Relaxed surfaces of InGa3Sb4 (Pmn21)

Miller indices refer to the conventional cell with roughly a = 8.8 Å, b = 7.6 Å, c = 7.2 Å. A slab's termination, or an adsorbate's site, needn't be the most stable one. Unless it was free, the lattice is the bulk crystal's, which may come from another functional.

A (010) slab (12 Ga, 4 In and 16 Sb atoms), relaxed in r2SCAN:
32
Lattice="7.2498 0 0 0 8.7854 0 0 0 27.1285" pbc="T T F"
Sb 4.475 2.101 6.903
Sb 4.475 6.685 6.903
Ga 6.877 2.172 7.812
Ga 6.877 6.613 7.812
Sb 1.045 0 8.335
Ga 3.795 0 8.38
In 3.785 4.393 8.408
Sb 0.887 4.393 8.551
In 0.034 0 11.029
Sb 4.449 0 10.972
Ga 0.045 4.393 11.108
Sb 4.626 4.393 11.121
Ga 3.688 2.193 12.289
Ga 3.688 6.592 12.289
Sb 1.016 2.28 12.359
Sb 1.016 6.505 12.359
Sb 4.641 2.113 14.77
Ga 0.063 2.199 14.84
Ga 0.063 6.586 14.84
Sb 4.641 6.673 14.77
Sb 1.001 0 16.007
Ga 3.67 0 16.02
In 3.659 4.393 16.099
Sb 0.824 4.393 16.156
Sb 4.512 0 18.578
In 0.16 0 18.721
Ga 0.17 4.393 18.748
Sb 4.67 4.393 18.793
Ga 3.252 2.22 19.317
Ga 3.252 6.565 19.317
Sb 0.85 2.292 20.226
Sb 0.85 6.493 20.226

A (010) slab (12 Ga, 4 In and 16 Sb atoms), relaxed in r2SCAN:
32
Lattice="7.2498 0 0 0 8.7854 0 0 0 27.1038" pbc="T T F"
Sb 4.256 0 6.885
Sb 4.497 4.393 7.027
In 6.871 0 7.74
Ga 6.926 4.393 7.871
Ga 3.8 2.18 8.388
Ga 3.8 6.605 8.388
Sb 1.061 2.275 8.536
Sb 1.061 6.51 8.536
Sb 4.62 2.112 10.931
Sb 4.62 6.673 10.931
Ga 0.041 2.196 11.034
Ga 0.041 6.589 11.034
Sb 1.008 0 12.191
Ga 3.681 0 12.21
Sb 0.833 4.393 12.338
In 3.664 4.393 12.259
In 0.039 0 14.845
Sb 4.458 0 14.766
Ga 0.056 4.393 14.894
Sb 4.633 4.393 14.912
Ga 3.666 2.197 16.07
Ga 3.666 6.589 16.07
Sb 0.995 2.281 16.173
Sb 0.995 6.505 16.173
Sb 4.686 2.117 18.568
Sb 4.686 6.668 18.568
Ga 0.175 2.213 18.716
Ga 0.175 6.573 18.716
Ga 3.301 0 19.233
In 3.246 4.393 19.363
Sb 0.872 0 20.076
Sb 0.631 4.393 20.218

A (100) slab (12 Ga, 4 In and 16 Sb atoms), relaxed in r2SCAN with the first 16 atoms held:
32
Lattice="7.2498 0 0 0 7.6121 0 0 0 29.8042" pbc="T T F"
Sb 4.408 1.23 11.563
In 7.24 1.261 11.563
Sb 0.955 6.219 11.563
Ga 3.622 6.3 11.563
Sb 4.581 5.024 13.669
Ga 3.626 2.549 13.751
Sb 0.956 2.588 13.849
Ga 0.001 5.063 13.768
Ga 7.247 1.312 15.955
Sb 4.58 1.393 15.955
Sb 0.783 6.382 15.955
In 3.615 6.351 15.955
Sb 0.956 2.588 18.062
Ga 0.001 5.063 18.143
Ga 3.626 2.549 18.16
Sb 4.581 5.024 18.242
Sb 4.53 1.56 6.991
Sb 0.666 6.225 6.982
Ga 6.953 0.926 7.711
In 3.322 6.749 7.656
Ga 3.651 2.492 9.326
Sb 0.968 2.621 9.26
Ga 0.013 5.118 9.317
Sb 4.586 4.996 9.45
Sb 4.426 1.189 20.325
Sb 0.972 6.261 20.322
In 0.019 1.337 20.442
Ga 3.655 6.22 20.431
Ga 3.333 2.915 22.001
Ga 7.01 4.626 21.99
Sb 4.54 5.13 22.702
Sb 0.915 2.475 22.892

A (110) slab (12 Ga, 4 In and 16 Sb atoms), relaxed in r2SCAN:
32
Lattice="7.2498 0 0 0 11.6244 0 0 0 25.0755" pbc="T T F"
Sb 0.945 10.748 6.945
Sb 4.595 8.221 7.445
Ga 3.368 10.476 7.855
Ga 7.02 8.808 8.22
Sb 0.914 3.537 8.357
In 0.168 0.885 9.05
Sb 4.537 0.779 9.226
Ga 3.297 3.098 9.243
In 3.682 7.536 10.045
Sb 0.841 7.443 10.214
Ga 0.096 4.859 10.51
Sb 4.65 4.906 10.59
Sb 1.018 11.585 11.609
Ga 3.699 11.622 11.671
Ga 0.064 9.153 12.118
Sb 4.635 9.182 12.17
Sb 1.01 4.107 12.906
Ga 3.689 4.136 12.958
Ga 0.074 1.668 13.404
Sb 4.643 1.704 13.467
Sb 1.025 8.384 14.485
Ga 3.721 8.43 14.565
Sb 4.466 5.846 14.862
In 0.058 5.754 15.03
Sb 0.912 0.886 15.85
Ga 6.922 10.191 15.833
In 3.793 0.779 16.026
Sb 4.539 9.752 16.718
Ga 3.395 4.481 16.855
Ga 6.993 2.813 17.221
Sb 0.97 5.068 17.631
Sb 4.57 2.541 18.13

A (120) slab (18 Ga, 6 In and 24 Sb atoms), relaxed in r2SCAN:
48
Lattice="7.2498 0 0 0 19.1488 0 0 0 24.3058" pbc="T T F"
Sb 4.34 16.441 6.977
Sb 0.981 0.31 7.318
Sb 4.607 5.068 7.742
In 6.965 17.001 7.721
Sb 0.979 7.588 8.037
Ga 3.372 18.645 7.985
Ga 7.037 5.355 8.655
Sb 4.539 12.53 8.738
Ga 3.419 7.111 8.831
Ga 3.809 15.061 9.221
Sb 1.08 15.073 9.267
Ga 6.971 12.857 9.55
Ga 0.095 0.945 9.752
Sb 4.653 0.957 9.765
In 3.695 3.629 10.012
Sb 0.859 3.493 10.197
In 0.08 8.498 10.572
Sb 4.488 8.613 10.716
Ga 3.719 11.208 10.891
Sb 1.028 11.147 11.037
Ga 0.082 16.118 11.542
Sb 4.647 16.164 11.502
Sb 1.02 18.609 11.78
Ga 3.704 18.638 11.776
Ga 0.079 4.542 12.53
Sb 4.645 4.571 12.526
Sb 1.022 7.015 12.803
Ga 3.707 7.062 12.764
Sb 4.653 12.032 13.269
Ga 0.094 11.972 13.415
Sb 0.863 14.566 13.59
In 3.705 14.681 13.734
Sb 4.484 0.537 14.109
In 0.07 0.402 14.294
Sb 1.028 3.073 14.541
Ga 3.72 3.086 14.554
Ga 3.346 10.322 14.756
Sb 4.705 8.107 15.038
Ga 0.184 8.118 15.085
Ga 7.044 16.069 15.474
Sb 0.915 10.649 15.568
Ga 3.412 17.824 15.65
Ga 6.997 4.534 16.321
Sb 4.604 15.591 16.268
In 3.34 6.178 16.584
Sb 0.982 18.111 16.564
Sb 4.606 3.72 16.988
Sb 0.715 6.739 17.329

A (100) slab (24 Ga, 8 In and 32 Sb atoms), relaxed in r2SCAN:
64
Lattice="7.2498 0 0 0 15.2241 0 0 0 32.0904" pbc="T T F"
Sb 0.942 10.069 6.946
Sb 4.569 12.747 7.147
Ga 3.336 10.559 7.858
Ga 7.02 12.194 7.871
Sb 4.262 1.34 9.18
Sb 0.877 6.072 9.212
In 0.151 8.804 9.379
Ga 3.776 13.948 9.408
Sb 4.518 8.879 9.527
Sb 1.057 13.809 9.511
In 6.904 0.987 9.886
Ga 3.297 6.586 9.938
Ga 3.678 2.445 11.526
Sb 4.632 4.963 11.502
Ga 0.071 5.159 11.565
Sb 4.631 12.664 11.577
Sb 0.997 2.637 11.71
Sb 1.003 10.172 11.73
Ga 3.679 10.198 11.723
Ga 0.053 12.653 11.728
Ga 0.03 1.331 13.828
Sb 4.61 1.417 13.814
In 3.661 6.318 13.814
Sb 0.825 6.37 13.824
Ga 0.045 8.912 13.851
Sb 4.625 8.982 13.885
Sb 0.827 14.007 13.89
In 3.659 13.986 13.861
Sb 0.992 2.59 15.947
Ga 3.661 2.552 16.024
Ga 0.04 5.066 16.012
Sb 0.996 10.2 15.962
Sb 4.621 5.024 16.128
Ga 3.665 10.158 16.079
Sb 4.617 12.634 16.143
Ga 0.036 12.673 16.067
In 0.035 1.238 18.23
Sb 4.452 1.217 18.2
Sb 1 6.242 18.205
Ga 3.669 6.312 18.239
In 0.036 8.906 18.277
Sb 4.45 8.854 18.266
Sb 0.985 13.807 18.276
Ga 3.655 13.893 18.262
Ga 3.678 2.571 20.362
Ga 0.054 5.026 20.367
Sb 4.628 5.052 20.36
Sb 4.622 12.587 20.38
Sb 1.006 2.56 20.513
Ga 3.696 10.065 20.525
Sb 1.007 10.261 20.589
Ga 0.053 12.779 20.564
Ga 6.922 8.638 22.152
In 3.28 14.237 22.204
Sb 4.682 1.415 22.579
Sb 0.893 6.345 22.563
Ga 0.151 1.276 22.682
In 3.776 6.42 22.711
Sb 4.502 9.152 22.878
Sb 0.637 13.884 22.91
Ga 3.395 3.03 24.22
Ga 6.961 4.665 24.232
Sb 0.944 2.477 24.943
Sb 4.567 5.155 25.144
